Relaxed structures from a DFT study of Al on Ga's site at the threading screw (c-type) dislocation in GaN (P63mc)

They can include metastable forms and reference structures, such as a clean host or a free molecule. Learned potentials proposed many of the starting structures, and made any amorphous part.

The defect in the dipole's cell (AlGa335N336), relaxed in r2SCAN:
672
Lattice="17.5781 -19.2567 2.5678 20.6375 19.2567 -2.5087 0 0 10.3674" pbc="T T T"
N 15.379 13.301 -1.391
N 16.966 10.536 -1.338
N 23.313 10.563 -1.304
N 24.896 13.328 -1.294
N 20.139 10.553 -1.243
N 18.545 13.314 -1.19
N 21.721 13.324 -1.162
N 20.115 16.085 -0.95
N 23.292 16.093 -0.993
Ga 13.75 8.699 -0.915
Ga 26.521 8.727 -0.889
Ga 15.346 11.453 -0.799
Ga 15.343 5.95 -0.657
Ga 24.921 5.986 -0.677
Ga 16.941 8.703 -0.682
Ga 23.329 8.727 -0.667
Ga 24.926 11.475 -0.734
Ga 20.135 8.718 -0.597
Ga 18.536 11.46 -0.619
Ga 21.731 11.47 -0.598
Ga 16.933 14.21 -0.574
Ga 18.54 5.964 -0.507
Ga 21.731 5.979 -0.51
Ga 20.127 14.213 -0.462
Ga 23.322 14.221 -0.511
N 4.248 3.241 -0.253
Ga 16.952 3.213 -0.325
Ga 20.141 3.226 -0.274
Ga 23.322 3.244 -0.34
Ga 18.515 16.957 -0.244
Ga 21.703 16.965 -0.228
Ga 12.197 0.461 0.02
Ga 15.384 0.467 -0.007
Ga 18.566 0.471 0.008
Ga 21.735 0.484 0.02
Ga 24.875 0.518 0.004
N 32.804 3.203 -0.003
N 7.495 3.23 0.057
N 9.263 0.387 0.234
Ga 2.632 2.288 0.229
Ga 23.382 -2.262 0.39
Ga 5.828 2.286 0.351
Ga 34.457 2.257 0.377
N 28.248 -3.168 0.495
Ga 13.825 -2.284 0.481
N 9.052 5.951 0.502
N 31.228 5.961 0.472
Ga 26.558 -2.238 0.628
N 29.574 3.205 0.645
Ga 31.246 2.254 0.653
N 10.62 8.705 0.697
N 29.656 8.728 0.733
Ga 24.979 -5.017 0.79
N 8.948 -3.147 0.774
N 10.739 3.214 0.808
Ga 32.869 5.015 0.846
N 7.43 -5.927 0.917
Ga 12.243 -5.024 0.907
Ga 10.634 -2.245 0.937
Ga 9.05 2.385 0.872
Ga 7.394 5.032 0.872
N 28.063 5.962 0.928
N 12.221 5.945 0.973
N 13.792 8.698 1.04
Ga 10.65 -7.772 1.139
Ga 26.568 -7.781 1.084
N 31.379 -3.166 1.15
N 26.486 8.73 1.066
Ga 28.15 -4.998 1.193
Ga 8.986 7.78 1.151
N 15.391 11.441 1.154
N 24.9 11.495 1.222
N 5.813 -3.165 1.313
N 26.492 3.173 1.342
Ga 29.709 5.018 1.311
N 15.371 5.921 1.3
N 24.902 5.955 1.278
N 16.964 8.688 1.272
N 23.314 8.721 1.287
N 18.553 11.465 1.335
Ga 29.739 -7.788 1.449
Ga 9.063 -4.986 1.361
N 13.8 3.137 1.439
Ga 10.582 5.024 1.391
N 18.551 5.934 1.448
N 21.729 5.948 1.444
N 20.138 8.707 1.356
N 21.726 11.48 1.355
N 16.977 14.226 1.38
N 23.309 14.252 1.443
Ga 7.478 -7.772 1.496
N 34.517 -3.169 1.516
Ga 29.733 -2.205 1.541
Ga 12.163 7.787 1.538
Ga 28.114 7.8 1.543
N 20.138 14.237 1.492
N 16.971 3.166 1.633
N 23.33 3.184 1.618
Ga 13.756 10.537 1.648
Ga 31.327 -5.035 1.686
N 7.162 -0.372 1.661
N 28.241 0.349 1.735
N 20.152 3.179 1.682
Ga 26.523 10.564 1.714
N 18.549 16.994 1.709
N 21.714 17.002 1.727
Ga 5.876 -5.032 1.782
N 4.163 -0.391 1.803
Ga 28.118 2.283 1.835
Ga 26.528 5.053 1.814
Ga 15.346 7.783 1.84
Ga 24.93 7.809 1.847
Ga 15.37 13.255 1.841
Ga 7.396 -2.254 1.887
N 1.021 -0.409 1.85
N 32.866 -0.37 1.857
N 36.063 -0.411 1.916
N 15.413 0.394 1.949
Ga 13.751 5.027 1.869
Ga 16.951 10.527 1.892
Ga 23.334 10.559 1.925
Ga 24.929 13.317 1.934
N 12.25 0.289 1.976
N 18.587 0.418 1.964
N 21.773 0.426 1.978
N 24.975 0.415 1.968
Ga 18.544 7.791 1.998
Ga 21.738 7.805 2.001
Ga 20.14 10.547 1.987
Ga 18.543 13.287 2.039
Ga 32.9 -2.291 2.146
N 29.538 -0.286 2.059
Ga 12.229 2.219 2.055
Ga 16.949 5.042 2.099
Ga 23.336 5.06 2.085
Ga 21.734 13.302 2.067
N 18.609 -16.023 2.247
Ga 4.249 -2.28 2.185
N 2.619 2.352 2.185
Ga 20.144 5.051 2.164
Ga 23.323 16.057 2.234
N 15.394 -16.032 2.3
N 17.016 -2.337 2.28
N 20.208 -2.326 2.266
N 23.413 -2.321 2.35
Ga 8.805 0.343 2.307
Ga 15.38 2.288 2.319
Ga 24.937 2.315 2.288
N 34.443 2.343 2.336
N 5.805 2.38 2.301
Ga 20.128 16.042 2.277
N 13.837 -2.362 2.433
Ga 18.563 2.3 2.399
Ga 21.75 2.309 2.4
N 17 -13.291 2.499
N 20.212 -13.284 2.508
N 18.614 -5.071 2.486
N 21.813 -5.062 2.537
N 18.608 -10.549 2.605
N 17.01 -7.814 2.629
N 20.213 -7.807 2.617
N 15.418 -5.081 2.584
N 26.646 -2.34 2.607
Ga 2.6 0.462 2.586
Ga 5.716 0.474 2.582
N 31.232 2.422 2.636
N 13.788 -13.296 2.65
N 23.426 -13.288 2.69
N 15.402 -10.555 2.682
N 21.816 -10.545 2.684
N 25.011 -5.049 2.746
Ga 17.005 -0.453 2.701
Ga 20.182 -0.445 2.707
Ga 23.371 -0.431 2.738
Ga 34.477 0.442 2.679
Ga 31.357 0.542 2.688
Ga 37.653 0.452 2.662
Ga 17.014 -16.975 2.797
N 13.812 -7.818 2.793
N 23.414 -7.8 2.758
Ga 13.845 -0.46 2.753
Ga 26.578 -0.427 2.764
N 8.964 2.269 2.827
N 7.423 5.061 2.826
N 32.848 5.077 2.802
N 12.199 -10.541 2.907
N 25.017 -10.549 2.917
N 12.232 -5.092 2.859
N 10.679 -2.423 2.897
N 26.603 -7.797 3.04
Ga 18.616 -3.201 2.98
Ga 21.803 -3.189 3.019
Ga 4.202 3.213 2.973
Ga 15.416 -14.23 3.121
Ga 18.607 -14.222 3.057
Ga 21.794 -14.22 3.145
N 10.609 -7.773 3.096
Ga 15.444 -3.211 3.067
Ga 10.716 -0.536 3.106
N 9.032 7.768 3.109
Ga 17.016 -11.473 3.235
Ga 20.202 -11.466 3.238
Ga 17.028 -5.962 3.204
Ga 20.209 -5.951 3.184
N 28.202 -5.062 3.152
Ga 25.001 -3.166 3.197
Ga 32.876 3.197 3.22
Ga 15.43 -8.722 3.34
Ga 18.614 -8.713 3.256
Ga 21.798 -8.706 3.324
Ga 23.392 -5.941 3.315
N 9.01 -4.993 3.322
Ga 7.378 3.18 3.27
N 29.632 5.034 3.271
Ga 13.827 -11.474 3.385
Ga 23.385 -11.467 3.402
N 29.786 -7.798 3.406
Ga 13.853 -5.976 3.382
Ga 12.302 -3.242 3.363
N 10.627 4.972 3.353
Ga 24.976 -8.71 3.54
N 7.434 -7.756 3.453
N 29.932 -2.488 3.484
N 12.204 7.753 3.496
N 28.068 7.795 3.5
Ga 12.239 -8.708 3.568
Ga 26.558 -5.95 3.612
N 31.418 -5.089 3.635
N 13.791 10.53 3.604
Ga 10.65 -11.471 3.678
Ga 10.655 -5.936 3.724
N 5.845 -4.981 3.741
Ga 28.191 -3.233 3.717
Ga 8.98 5.926 3.727
Ga 31.289 5.943 3.698
N 26.488 10.563 3.669
N 7.429 -2.172 3.846
N 27.953 2.249 3.796
N 13.796 4.986 3.827
N 26.461 5.042 3.77
N 15.377 7.764 3.796
N 24.896 7.802 3.801
N 16.966 10.535 3.846
N 15.38 13.301 3.793
Ga 9.064 -8.697 3.899
Ga 28.15 -8.713 3.872
Ga 29.618 3.214 3.878
Ga 10.573 8.701 3.924
N 20.139 10.552 3.94
N 23.313 10.562 3.879
N 24.896 13.328 3.89
Ga 29.749 -5.968 4.038
Ga 9.08 -3.166 3.978
N 12.242 2.177 3.999
Ga 10.566 3.138 4
N 23.304 5.04 4.038
N 18.553 7.78 3.951
N 21.725 7.795 3.954
Ga 29.702 8.718 3.96
N 18.547 13.313 3.994
N 21.722 13.324 4.021
Ga 7.478 -5.932 4.144
N 32.988 -2.266 4.095
N 4.255 -2.233 4.141
Ga 29.729 -0.708 4.13
N 16.966 5.012 4.053
N 20.139 5.028 4.118
N 24.87 2.283 4.238
Ga 12.154 5.932 4.2
Ga 28.105 5.972 4.158
N 20.117 16.083 4.234
N 23.293 16.093 4.191
N 15.383 2.247 4.272
Ga 13.75 8.699 4.268
Ga 26.521 8.727 4.295
Ga 31.393 -3.307 4.399
N 18.558 2.265 4.354
N 21.726 2.276 4.353
Ga 15.346 11.453 4.385
Ga 5.896 -3.177 4.538
N 2.645 0.502 4.539
N 5.849 0.535 4.514
Ga 15.343 5.95 4.527
Ga 24.921 5.986 4.507
Ga 16.941 8.703 4.501
Ga 23.329 8.727 4.516
Ga 24.926 11.475 4.45
N 31.311 0.409 4.646
N 34.498 0.483 4.632
N 37.674 0.492 4.616
Ga 26.503 3.253 4.567
Ga 20.135 8.717 4.586
Ga 18.536 11.459 4.565
Ga 21.731 11.47 4.586
Ga 16.935 14.208 4.61
Ga 34.524 -3.23 4.741
N 13.777 -0.509 4.709
N 16.977 -0.491 4.656
N 20.158 -0.482 4.661
N 23.315 -0.477 4.691
N 26.403 -0.477 4.724
Ga 13.743 3.2 4.662
Ga 18.54 5.964 4.677
Ga 21.732 5.978 4.673
Ga 20.128 14.212 4.722
Ga 23.322 14.221 4.672
N 17.005 -16.917 4.754
Ga 23.322 3.244 4.845
N 18.601 -3.227 4.935
Ga 7.507 -0.403 4.9
Ga 28.014 0.507 4.932
N 4.249 3.241 4.931
Ga 16.952 3.213 4.859
Ga 20.142 3.225 4.91
Ga 18.518 16.955 4.939
N 18.605 -14.175 5.011
N 15.394 -3.233 5.023
N 21.807 -3.221 4.976
Ga 4.258 -0.449 5.037
Ga 21.705 16.964 4.956
N 15.405 -14.182 5.077
N 21.802 -14.166 5.099
N 20.214 -5.963 5.139
Ga 1.057 -0.461 5.078
Ga 32.899 -0.506 5.07
Ga 36.087 -0.475 5.141
N 10.465 -0.406 5.087
N 17.007 -11.443 5.188
N 20.21 -11.437 5.192
N 18.611 -8.703 5.209
N 17.007 -5.968 5.158
N 25.02 -3.214 5.159
Ga 12.197 0.461 5.204
Ga 15.384 0.467 5.177
Ga 18.567 0.47 5.192
Ga 21.737 0.484 5.204
Ga 24.88 0.517 5.185
N 7.495 3.231 5.241
N 32.814 3.212 5.18
N 13.804 -11.445 5.339
N 15.405 -8.706 5.294
N 21.817 -8.703 5.278
N 13.797 -5.964 5.339
N 23.422 -5.961 5.272
N 12.168 -3.207 5.327
N 23.412 -11.447 5.357
N 9.264 0.388 5.417
Ga 2.634 2.288 5.412
Ga 15.417 -16.061 5.526
Ga 18.602 -16.05 5.475
N 12.199 -8.704 5.524
N 25.018 -8.715 5.497
Ga 17.008 -2.284 5.509
Ga 20.196 -2.278 5.493
Ga 5.828 2.287 5.535
N 10.607 -11.466 5.635
N 26.622 -5.954 5.571
Ga 23.384 -2.262 5.575
Ga 34.461 2.259 5.56
Ga 17.012 -13.303 5.728
Ga 20.195 -13.295 5.737
N 10.591 -5.936 5.684
Ga 18.612 -5.035 5.716
N 28.25 -3.168 5.678
Ga 13.825 -2.284 5.665
N 9.052 5.951 5.686
N 31.229 5.962 5.656
Ga 18.608 -10.545 5.835
N 28.199 -8.726 5.829
Ga 20.206 -7.787 5.847
Ga 15.426 -5.039 5.814
Ga 21.799 -5.027 5.766
Ga 26.563 -2.232 5.813
Ga 31.255 2.247 5.816
N 29.58 3.206 5.824
Ga 13.832 -13.303 5.876
Ga 23.378 -13.301 5.916
Ga 15.424 -10.548 5.911
Ga 21.794 -10.542 5.913
N 9.02 -8.701 5.855
Ga 17.019 -7.792 5.86
N 10.62 8.706 5.881
N 29.656 8.728 5.917
Ga 13.833 -7.793 6.023
Ga 23.392 -7.784 5.987
N 29.792 -5.952 5.995
Ga 24.981 -5.014 5.974
N 8.948 -3.147 5.958
N 10.739 3.214 5.991
Ga 32.872 5.016 6.029
Ga 24.98 -10.552 6.145
Ga 12.238 -10.547 6.134
N 7.43 -5.927 6.101
Ga 12.243 -5.024 6.09
Ga 10.634 -2.244 6.12
Ga 9.05 2.385 6.055
Ga 7.394 5.032 6.056
N 28.065 5.962 6.113
N 12.221 5.946 6.156
N 13.792 8.699 6.224
Ga 10.65 -7.772 6.323
Ga 26.568 -7.781 6.268
N 31.38 -3.165 6.334
Ga 8.986 7.78 6.334
N 26.486 8.73 6.25
N 15.391 11.442 6.338
Ga 28.15 -4.998 6.378
N 24.9 11.495 6.405
Ga 9.063 -4.986 6.544
N 5.814 -3.165 6.497
N 26.492 3.174 6.522
Ga 29.712 5.015 6.495
N 15.371 5.921 6.484
N 24.902 5.955 6.462
N 16.964 8.688 6.455
N 20.138 8.707 6.54
N 23.314 8.721 6.47
N 18.553 11.464 6.518
N 21.726 11.48 6.539
Ga 29.739 -7.789 6.632
N 13.8 3.137 6.623
Ga 10.582 5.024 6.575
N 18.551 5.934 6.631
N 21.729 5.948 6.628
N 16.977 14.224 6.564
N 23.309 14.252 6.627
Ga 7.478 -7.772 6.679
N 34.521 -3.172 6.698
Ga 29.734 -2.21 6.721
Ga 12.163 7.787 6.722
Ga 28.115 7.8 6.727
N 20.138 14.237 6.675
N 7.162 -0.372 6.845
N 16.971 3.166 6.816
N 23.331 3.184 6.802
Ga 13.756 10.537 6.832
Ga 31.327 -5.036 6.87
N 28.249 0.358 6.909
N 20.152 3.179 6.866
Ga 26.523 10.564 6.898
N 18.547 16.994 6.893
N 21.713 17.002 6.91
Ga 5.877 -5.032 6.966
N 1.025 -0.41 7.034
N 4.164 -0.391 6.987
N 32.899 -0.38 7.037
Ga 28.122 2.295 7.033
Ga 26.528 5.053 6.999
Ga 15.346 7.783 7.024
Ga 24.93 7.809 7.031
Ga 15.369 13.257 7.024
Ga 7.397 -2.253 7.07
N 36.073 -0.413 7.099
N 15.413 0.394 7.133
N 18.588 0.418 7.148
N 24.979 0.414 7.149
Ga 13.751 5.028 7.053
Ga 16.95 10.527 7.076
Ga 23.334 10.559 7.109
Ga 24.929 13.317 7.118
N 12.25 0.289 7.16
N 21.774 0.426 7.161
Ga 12.23 2.219 7.238
Ga 18.544 7.791 7.181
Ga 21.738 7.805 7.185
Ga 20.14 10.547 7.171
Ga 18.543 13.287 7.223
Ga 32.907 -2.298 7.332
N 29.536 -0.291 7.267
Ga 16.949 5.042 7.282
Ga 20.144 5.052 7.348
Ga 23.337 5.06 7.269
Ga 21.734 13.302 7.25
N 18.611 -16.023 7.431
Ga 4.249 -2.28 7.369
N 20.209 -2.326 7.449
N 2.62 2.351 7.369
Ga 23.322 16.057 7.418
N 15.398 -16.03 7.484
N 17.017 -2.337 7.463
N 23.414 -2.321 7.534
Ga 8.805 0.343 7.491
Ga 15.38 2.288 7.502
Ga 24.938 2.315 7.471
N 34.449 2.341 7.521
N 5.805 2.38 7.484
Ga 20.127 16.042 7.461
N 13.837 -2.362 7.617
Ga 18.563 2.3 7.583
Ga 21.75 2.31 7.584
N 17.001 -13.29 7.683
N 20.213 -13.284 7.692
N 18.614 -5.071 7.67
N 21.813 -5.062 7.721
N 13.79 -13.294 7.834
N 18.609 -10.549 7.788
N 17.011 -7.814 7.813
N 20.213 -7.806 7.801
N 15.419 -5.081 7.767
N 26.648 -2.334 7.79
Ga 2.602 0.462 7.77
Ga 5.717 0.474 7.766
Ga 37.659 0.452 7.846
Ga 31.409 0.559 7.839
N 31.244 2.426 7.81
N 23.426 -13.288 7.874
N 15.403 -10.554 7.865
N 21.816 -10.545 7.867
N 23.415 -7.799 7.941
N 25.012 -5.047 7.929
Ga 13.845 -0.46 7.937
Ga 17.005 -0.453 7.885
Ga 20.183 -0.445 7.89
Ga 23.372 -0.43 7.923
Ga 34.493 0.44 7.866
Ga 17.017 -16.975 7.981
N 13.812 -7.818 7.977
N 12.232 -5.092 8.043
Ga 26.581 -0.421 7.957
N 8.964 2.27 8.011
N 7.423 5.061 8.009
N 32.851 5.079 7.986
N 12.199 -10.541 8.091
N 25.017 -10.548 8.101
N 10.679 -2.423 8.08
Ga 18.608 -14.221 8.24
N 26.604 -7.794 8.224
Ga 18.616 -3.201 8.164
Ga 21.804 -3.188 8.203
Ga 4.203 3.213 8.157
Ga 15.418 -14.229 8.305
Ga 21.794 -14.22 8.329
N 10.609 -7.773 8.28
N 28.204 -5.054 8.337
Ga 15.444 -3.211 8.251
Ga 10.717 -0.536 8.29
N 9.032 7.768 8.292
Ga 17.016 -11.472 8.418
Ga 20.203 -11.465 8.422
Ga 18.614 -8.713 8.44
Ga 17.028 -5.962 8.387
Ga 20.21 -5.951 8.368
Ga 25.004 -3.163 8.381
Ga 32.881 3.201 8.401
Ga 15.43 -8.722 8.524
Ga 21.798 -8.706 8.507
Ga 23.393 -5.94 8.498
N 9.01 -4.993 8.505
Ga 12.302 -3.242 8.547
Ga 7.378 3.18 8.453
N 10.627 4.972 8.537
N 29.635 5.03 8.455
Ga 13.827 -11.473 8.568
Ga 23.385 -11.466 8.586
N 7.434 -7.756 8.637
N 29.786 -7.796 8.589
Ga 13.853 -5.976 8.566
Ga 24.976 -8.709 8.724
N 29.929 -2.462 8.681
N 12.204 7.753 8.68
N 28.068 7.794 8.683
Ga 12.239 -8.707 8.751
Ga 26.56 -5.947 8.795
N 31.415 -5.086 8.818
N 13.791 10.53 8.788
Ga 10.65 -11.471 8.862
Ga 10.655 -5.936 8.908
N 5.845 -4.981 8.924
Ga 28.194 -3.223 8.903
Ga 8.98 5.926 8.91
Ga 31.289 5.943 8.881
N 26.488 10.563 8.853
N 7.429 -2.172 9.029
N 27.953 2.255 8.976
N 13.796 4.986 9.011
N 26.46 5.042 8.954
N 15.377 7.764 8.98
N 24.895 7.803 8.985
Ga 9.064 -8.697 9.083
Ga 28.15 -8.712 9.056
Ga 29.616 3.209 9.066
N 18.553 7.78 9.134
N 21.725 7.796 9.138
Ga 10.573 8.701 9.108
Ga 29.702 8.717 9.144
Ga 29.748 -5.967 9.221
Ga 9.079 -3.166 9.162
Al 29.792 -0.703 9.197
N 12.242 2.177 9.183
Ga 10.566 3.138 9.184
N 16.966 5.012 9.237
N 23.304 5.04 9.222
Ga 7.478 -5.932 9.328
N 32.987 -2.274 9.279
N 4.254 -2.233 9.325
N 20.139 5.028 9.301
Ga 28.105 5.97 9.34
N 24.87 2.283 9.422
Ga 12.154 5.932 9.383
N 15.382 2.247 9.456
N 18.557 2.265 9.537
N 21.725 2.276 9.537
Ga 31.388 -3.306 9.584
Ga 5.896 -3.177 9.722
N 2.643 0.501 9.723
N 5.848 0.535 9.698
N 16.977 -0.491 9.84
N 20.157 -0.482 9.844
N 31.266 0.347 9.783
N 34.484 0.479 9.82
N 37.668 0.491 9.801
Ga 13.743 3.2 9.845
Ga 26.507 3.248 9.751
N 17.008 -16.917 9.938
Ga 34.523 -3.232 9.926
N 13.776 -0.509 9.893
N 23.311 -0.477 9.875
N 26.386 -0.486 9.915
N 18.601 -3.227 10.119
Ga 7.506 -0.404 10.084
Ga 28.039 0.439 10.117
N 18.605 -14.175 10.195
N 15.393 -3.233 10.207
N 21.806 -3.221 10.16
Ga 4.257 -0.449 10.22
N 15.406 -14.181 10.26
N 21.802 -14.166 10.282
N 17.007 -5.968 10.342
N 20.214 -5.963 10.322
N 25.016 -3.219 10.341
Ga 1.054 -0.461 10.262
Ga 32.879 -0.509 10.251
Ga 36.08 -0.476 10.326
N 10.465 -0.406 10.27
N 17.007 -11.443 10.372
N 20.21 -11.438 10.375
N 18.611 -8.703 10.393
N 13.805 -11.444 10.523
N 23.412 -11.448 10.54
N 15.405 -8.706 10.478
N 21.817 -8.703 10.462
N 13.797 -5.964 10.523
N 23.421 -5.963 10.455
N 12.167 -3.207 10.511
Ga 15.42 -16.06 10.71
Ga 18.603 -16.05 10.659
N 12.199 -8.704 10.708
N 25.018 -8.716 10.681
Ga 17.008 -2.284 10.692
Ga 20.195 -2.278 10.677
N 10.608 -11.466 10.819
N 26.622 -5.955 10.755
Ga 17.013 -13.303 10.912
Ga 20.195 -13.295 10.921
N 10.591 -5.936 10.868
Ga 18.612 -5.035 10.9
Ga 21.799 -5.028 10.95
Ga 18.608 -10.544 11.018
N 9.02 -8.701 11.039
N 28.199 -8.726 11.013
Ga 17.019 -7.792 11.043
Ga 20.205 -7.787 11.031
Ga 15.426 -5.039 10.998
Ga 13.834 -13.302 11.06
Ga 23.378 -13.301 11.1
Ga 15.424 -10.548 11.095
Ga 21.794 -10.542 11.096
Ga 13.833 -7.793 11.207
Ga 23.391 -7.785 11.17
N 29.792 -5.952 11.178
Ga 24.98 -10.552 11.329
Ga 12.238 -10.547 11.318
